Crystal record: Zr2Nb2Zn (I4/mmm)

This crystal was modelled from Zr2Nb2Pd (I4/mmm; itself a constructed crystal) by replacing Pd by Zn.

The geometry is from r2SCAN (our DFT code, 500 eV cutoff) under symmetry constraints. Values from PBEsol (our DFT code) follow a separate relaxation.

Computing times, on virtual CPUs of a shared AMD EPYC server
Method | k-points | One run
r2SCAN (our DFT code) | 11×11×11 | 56 s on 1 CPU
PBEsol (our DFT code) | 11×11×11 | 31 s on 1 CPU
TASK (VASP) | 11×11×11 | not given
SCAN (VASP) | 11×11×11 | not given
HSE06 (our DFT code) | 9×9×9 | 36 s on 8 CPUs
HSEsol (our DFT code) | 9×9×9 | 29 s on 8 CPUs
One run is the wall time to compute the 5-atom cell from scratch, at fixed geometry with those k-points, plus any analysis of its bands, orbitals and charges, which differs between methods.

The plasma energy is the unscreened one, from the bands' slopes on the Fermi surface, which was sampled on a fine grid of its own, and not on the k-mesh. It is not the plasmon's energy, which is shifted by transitions between bands. Among metals that have been measured, Drude fits to optical data mostly come within 10% of such values for simple and noble metals. They are up to about 40% lower for transition metals and their compounds, and lower still for strongly correlated ones. The mean over directions is a root mean square, and can be far from the value in any one direction: here the values in the basal plane and along c differ by a factor of up to 1.7. The resistivity is only the part that phonons cause in a perfect, ordered crystal, by the Boltzmann equation with harmonic phonons and no thermal expansion. In tests, half of 74 compounds measured 1.1 to 2 times r2SCAN's value, or 1.2 to 2.1 times PBEsol's, in part from their defects. A quarter measured more, carbides often several times as much, and a few about a third less than was computed. With a mean free path under about 3 nm a real metal's resistivity begins to saturate. That is left out, and may be why PBEsol puts titanium's and vanadium's about 25% high. Vanadium's is 60% high in r2SCAN, which makes its coupling too strong. The mean over directions is the inverse of the mean conductivity, and is near a polycrystal's value.

The crystal is tetragonal (I4/mmm). Its primitive cell in extended XYZ format, in Å:
5
Lattice="0 -3.3706 0 -3.3706 0 0 1.6853 -1.6853 -8.4492" pbc="T T T"
Zr -1.685 -1.685 -1.678
Zr 0 -3.371 -6.771
Nb -1.685 -1.685 -4.956
Nb 0 -3.371 -3.493
Zn 0 0 0

Method | Formation energy (eV/atom) | Volume per atom (Å³) | Resistivity from phonons at 300 K (mean over directions), in μΩ cm | Drude plasma energy (mean over directions), in eV
r2SCAN | −0.126 | 19.20 | 47.6 | 4.79
PBEsol | −0.120 | 18.59 | 41.0 | 4.68

It has no band gap in r2SCAN, and the states at the Fermi level are mainly Zr d and Nb d. It has none in HSE06 or HSEsol either.

At 0 K, r2SCAN finds no imaginary vibration in a supercell of 320 atoms.